Crystal record: Ba2BiCl (R-3m)

Ba2BiCl was derived from Ba2BiI (R-3m; itself a constructed crystal) by replacing I by Cl.

VASP relaxed the cell in HSE06, with PBE PAW potentials (Cl, Ba_sv_GW, Bi_d), a 520 eV cutoff, Gaussian smearing of 0.02 eV, 25% exact exchange screened at 0.2 1/Å, and energies, forces and stresses corrected to twice the k-points along each axis by r2SCAN's change. That geometry also served for G0W0@r2SCAN (VASP). A copy was also relaxed with r2SCAN (VASP).

Computing times, on virtual CPUs of a shared Intel Xeon server
Method | k-points | One run
HSE06 (VASP) | 3×3×3 | 10 min on 1 CPU
r2SCAN (VASP) | 7×7×7 | 4.3 min on 1 CPU
r2SCAN+rVV10 (VASP) | 7×7×7 | 2.5 min on 4 CPUs
SCAN+rVV10 (VASP) | 7×7×7 | 2.5 min on 2 CPUs
DD-RSH-CAM (VASP) | 4×4×4 | 3.8 min on 8 CPUs
G0W0@r2SCAN (VASP) | 4×4×4 | 30 min on 16 CPUs
evGW0@r2SCAN (VASP) | 4×4×4 | 15 min on 16 CPUs
One run is the wall time to compute the 4-atom cell from scratch, at fixed geometry with those k-points, plus any analysis of its bands, orbitals and charges, which differs between methods. One run of DD-RSH-CAM (VASP) leaves out the run for its permittivity. Semilocal runs correct the energies, forces and stresses of HSE06 (VASP) for a coarse k-mesh, and a single run's time leaves them out.

The G0W0@r2SCAN gap is rough, as its basis and k-mesh aren't fully converged. Spin-orbit coupling is left out of the properties listed below, though the crystal holds Bi. The HSE06 k-mesh is coarse, which can put its gap about 0.05 eV off.

The crystal is trigonal (R-3m). Its primitive cell in fractional coordinates:
a, b, c = 5.022, 5.022, 8.122 Å; α, β, γ = 108.01°, 108.01°, 60°
Cl 0.5 0.5 0.5
Ba 0.2518 0.2518 0.7553
Ba 0.7482 0.7482 0.2447
Bi 0 0 0

Band gap (eV): HSE06 gives 1.40, G0W0@r2SCAN gives 1.77, r2SCAN gives 1.05
Formation energy (eV/atom): HSE06 gives −1.699, r2SCAN gives −1.806
Volume per atom (Å³): HSE06 gives 41.43, r2SCAN gives 40.88
Bulk modulus (GPa): HSE06 gives 20, r2SCAN gives 21
Harmonic-mean electron mass (m_e): r2SCAN gives 0.427
Harmonic-mean hole mass (m_e): r2SCAN gives 0.59

In HSE06 the gap is indirect; the valence edge is mainly Bi p. The self-consistent evGW0@r2SCAN in the program VASP gives a band gap of 1.75 eV.

At 0 K, PBEsol in the program VASP finds no imaginary vibration at the zone centre.